Relaxed point defects in KBaPrWO6 (F-43m)

Each is one defect in a periodic cell, named by the atoms that it adds and removes. Nearby atoms may have rearranged, and its site needn't be the most stable one. Unless it was free, the lattice is the bulk crystal's, which may come from another functional.

W in place of one Pr atom (Ba6K6O36Pr5W7, charge +3), loosely relaxed in r2SCAN:
60
Lattice="8.5595 4.2798 -4.2798 4.2798 -8.5595 -4.2798 -4.2798 -4.2798 -8.5595" pbc="T T T"
O 6.55 -8.305 -15.006
W 6.392 -6.395 -15.004
O 6.546 -4.501 -14.963
O 6.547 -6.415 -13.102
Ba 4.264 -4.299 -12.883
K 0.1 -12.735 -12.757
K 4.162 -8.658 -12.745
O 2.128 -10.681 -12.616
O 2.173 -6.502 -12.632
O 6.368 -2.02 -12.582
O 0.268 -6.545 -10.763
O 4.057 -6.541 -10.78
Pr 6.413 -6.544 -10.789
O 8.787 -6.492 -10.822
O 10.624 -4.521 -10.776
O 0.149 -10.677 -10.683
W 2.128 -10.689 -10.692
O 2.127 -8.721 -10.682
W 2.146 -6.345 -10.707
O 2.199 -4.511 -10.736
O 6.37 -4.08 -10.712
W 6.407 -2.253 -10.703
O 8.299 -2.057 -10.678
Pr 2.136 -2.071 -10.592
O 4.513 -2.026 -10.643
O 2.217 -6.546 -8.831
O 6.428 -2.078 -8.794
O 2.118 -10.685 -8.685
Ba 4.116 -8.723 -8.704
K 0.094 -8.636 -8.653
Ba 4.459 0.153 -8.721
K 4.266 -4.296 -8.562
Ba 8.609 -4.258 -8.562
O 6.475 -6.393 -8.354
Ba -0.177 -4.121 -8.384
O 1.942 -2.168 -8.286
O 10.847 -2.147 -8.337
W 6.429 -6.41 -6.534
O 8.831 -2.122 -6.45
O 6.443 0.219 -6.473
O 8.304 2.132 -6.511
Pr 2.154 -6.398 -6.442
O -2.162 -4.078 -6.396
O 1.927 -4.046 -6.427
W 2.184 -2.169 -6.391
O 4.003 -2.179 -6.398
Pr 6.4 -2.152 -6.43
O -0.226 -2.138 -6.383
O 1.949 -0.279 -6.398
W 6.407 2.143 -6.358
O 4.555 -6.361 -6.304
O 8.334 -6.344 -6.311
O 6.453 -4.502 -6.336
O 1.957 -2.13 -4.51
O 6.366 2.137 -4.51
K -0.096 -4.191 -4.364
K 4.288 -0.014 -4.276
Ba 4.435 -4.419 -4.138
Pr 2.149 -2.112 -2.151
O 2.213 0.282 -1.993

W in place of one Pr atom (Ba6K6O36Pr5W7, charge +4, atomic moments summing to 0.8 μB), loosely relaxed in r2SCAN:
60
Lattice="8.5595 4.2798 -4.2798 4.2798 -8.5595 -4.2798 -4.2798 -4.2798 -8.5595" pbc="T T T"
O 6.532 -8.296 -14.997
W 6.404 -6.384 -15.007
O 6.543 -4.486 -14.967
O 6.532 -6.396 -13.103
Ba 4.325 -4.269 -12.852
K 0.073 -12.767 -12.774
K 4.177 -8.632 -12.76
O 2.105 -10.715 -12.673
O 2.159 -6.525 -12.606
O 6.376 -2.018 -12.579
W 2.113 -10.708 -10.837
Pr 6.419 -6.547 -10.804
O 8.801 -6.47 -10.794
O 10.637 -4.539 -10.78
O 0.134 -10.705 -10.659
O 2.09 -8.805 -10.671
O 0.261 -6.508 -10.739
O 4.042 -6.53 -10.746
W 2.141 -6.28 -10.704
O 2.187 -4.469 -10.73
O 6.399 -4.077 -10.712
W 6.414 -2.25 -10.692
O 8.309 -2.052 -10.676
O 4.513 -2.059 -10.646
Pr 2.121 -2.042 -10.558
O 2.183 -6.531 -8.832
O 6.433 -2.08 -8.786
Ba 4.104 -8.708 -8.73
K 0.056 -8.587 -8.661
Ba 4.452 0.132 -8.723
O 2.091 -10.725 -8.645
K 4.289 -4.284 -8.562
Ba 8.582 -4.229 -8.566
O 6.472 -6.385 -8.395
Ba -0.131 -4.193 -8.41
O 1.92 -2.172 -8.262
O 10.886 -2.13 -8.336
W 6.426 -6.408 -6.587
O 8.842 -2.108 -6.473
O 6.437 0.233 -6.465
O 8.29 2.13 -6.528
Pr 2.169 -6.416 -6.444
O -2.184 -4.096 -6.385
O 1.976 -4.049 -6.42
W 2.236 -2.174 -6.383
O 4.043 -2.164 -6.408
Pr 6.439 -2.139 -6.411
O 1.955 -0.29 -6.39
O 4.555 -6.372 -6.341
O 8.321 -6.366 -6.321
O 6.446 -4.505 -6.345
O -0.288 -2.176 -6.347
W 6.409 2.136 -6.261
O 1.985 -2.138 -4.512
K -0.047 -4.233 -4.359
O 6.393 2.136 -4.444
K 4.275 -0.008 -4.266
Ba 4.391 -4.368 -4.154
Pr 2.135 -2.098 -2.154
O 2.194 0.283 -2.035

K in place of one Ba atom (Ba12K14O78Pr13W13, charge -1), loosely relaxed in r2SCAN:
130
Lattice="12.8393 0 -4.2798 4.2798 -12.8393 0 0 4.2798 -12.8393" pbc="T T T"
K 17.112 -8.556 -17.105
O 14.972 -8.343 -14.961
Pr 10.695 -6.424 -14.977
O 13.049 -6.415 -14.978
W 14.979 -6.416 -14.972
O 14.974 -4.489 -14.969
O 10.68 -4.069 -14.976
O 8.75 -2.142 -14.969
W 10.676 -2.142 -14.973
O 12.602 -2.139 -14.975
O 10.679 -0.215 -14.974
O 8.334 2.141 -14.99
Pr 10.687 2.143 -14.969
O 13.039 2.148 -14.958
O 6.407 2.135 -13.063
O 6.412 -6.427 -13.029
O 14.982 -6.417 -13.045
O 10.68 -2.145 -13.04
Ba 8.56 -8.55 -12.831
K 12.824 -8.563 -12.836
Ba 4.267 -4.27 -12.818
K 8.544 -4.286 -12.838
Ba 12.823 -4.296 -12.828
K 4.261 -0.002 -12.831
Ba 8.534 -0.016 -12.837
K 12.814 -0.013 -12.821
O 10.712 -6.452 -12.645
O 6.363 -2.113 -12.64
O 2.134 2.145 -12.611
O 10.681 2.122 -12.614
O 10.743 -4.524 -10.751
O 6.349 -4.047 -10.753
O 8.303 -2.081 -10.761
O 6.401 -8.761 -10.685
O 14.964 -8.795 -10.689
O 10.714 -8.373 -10.731
O 8.782 -6.482 -10.748
O 12.63 -6.457 -10.727
O 4.068 -6.417 -10.699
Pr 6.438 -6.391 -10.659
W 10.693 -6.436 -10.705
Pr 14.961 -6.437 -10.692
Pr 10.65 -2.182 -10.661
O 13.03 -2.151 -10.689
Pr 2.118 -2.133 -10.692
O 4.451 -2.117 -10.715
W 6.39 -2.136 -10.702
O 6.367 -0.2 -10.719
O 2.119 0.22 -10.685
O 10.687 0.186 -10.691
Pr 6.405 2.132 -10.705
O 8.758 2.109 -10.689
W 10.684 2.115 -10.688
O 12.611 2.109 -10.688
W 2.125 2.15 -10.685
O 4.052 2.153 -10.686
O 14.969 -10.721 -8.762
O 10.745 -6.488 -8.793
O 6.355 -2.096 -8.791
O 2.129 2.144 -8.757
K 8.544 -8.568 -8.553
Ba 12.813 -8.569 -8.562
K 4.261 -4.283 -8.552
K 8.543 -4.28 -8.552
K 12.823 -4.284 -8.551
Ba 4.268 -0.004 -8.565
K 8.544 -0.002 -8.552
Ba 4.279 -8.561 -8.538
Ba 12.816 -0.015 -8.534
O 10.685 -10.701 -8.347
O 6.336 -6.479 -8.316
O 14.935 -6.421 -8.338
O 2.119 -2.147 -8.337
O 10.737 -2.086 -8.314
Pr 6.405 -10.708 -6.402
O 8.759 -10.706 -6.416
W 10.686 -10.703 -6.42
O 12.613 -10.705 -6.417
Pr 14.971 -10.701 -6.41
O 10.683 -8.771 -6.417
O 6.372 -8.375 -6.386
O 14.949 -8.345 -6.414
O 4.454 -6.457 -6.378
O 8.302 -6.486 -6.362
W 6.391 -6.435 -6.404
Pr 10.645 -6.392 -6.445
O 13.013 -6.421 -6.409
W 14.942 -6.42 -6.412
O 6.345 -4.523 -6.356
O 2.124 -4.077 -6.411
O 10.738 -4.045 -6.355
W 2.123 -2.151 -6.411
Pr 6.435 -2.175 -6.448
O 4.057 -2.148 -6.415
O 8.782 -2.083 -6.351
W 10.695 -2.133 -6.4
O 12.634 -2.114 -6.387
O 2.124 -0.226 -6.409
O 10.714 -0.194 -6.38
O 6.405 0.203 -6.421
O 10.689 -10.705 -4.495
O 6.375 -6.456 -4.468
O 14.939 -6.419 -4.485
O 2.124 -2.148 -4.484
O 10.718 -2.117 -4.462
K 4.266 -8.566 -4.273
Ba 8.533 -8.559 -4.273
K 12.813 -8.552 -4.281
Ba 4.259 -4.294 -4.284
K 8.542 -4.281 -4.272
Ba 12.813 -4.266 -4.278
K 4.275 -0.012 -4.28
Ba 8.564 -0.01 -4.283
O 14.975 -10.69 -4.058
O 10.673 -6.422 -4.067
O 6.404 -2.142 -4.082
O 6.412 -10.708 -4.048
O 6.407 -4.07 -2.16
W 6.407 -2.144 -2.153
O 6.408 -0.217 -2.158
O 4.485 -10.692 -2.124
W 6.411 -10.703 -2.118
O 8.34 -10.7 -2.124
O 6.412 -8.776 -2.116
O 4.033 -6.421 -2.134
Pr 6.391 -6.423 -2.135
O 2.107 -4.493 -2.128
Pr 2.127 -2.141 -2.126
O 4.482 -2.145 -2.145
O 2.138 0.211 -2.121
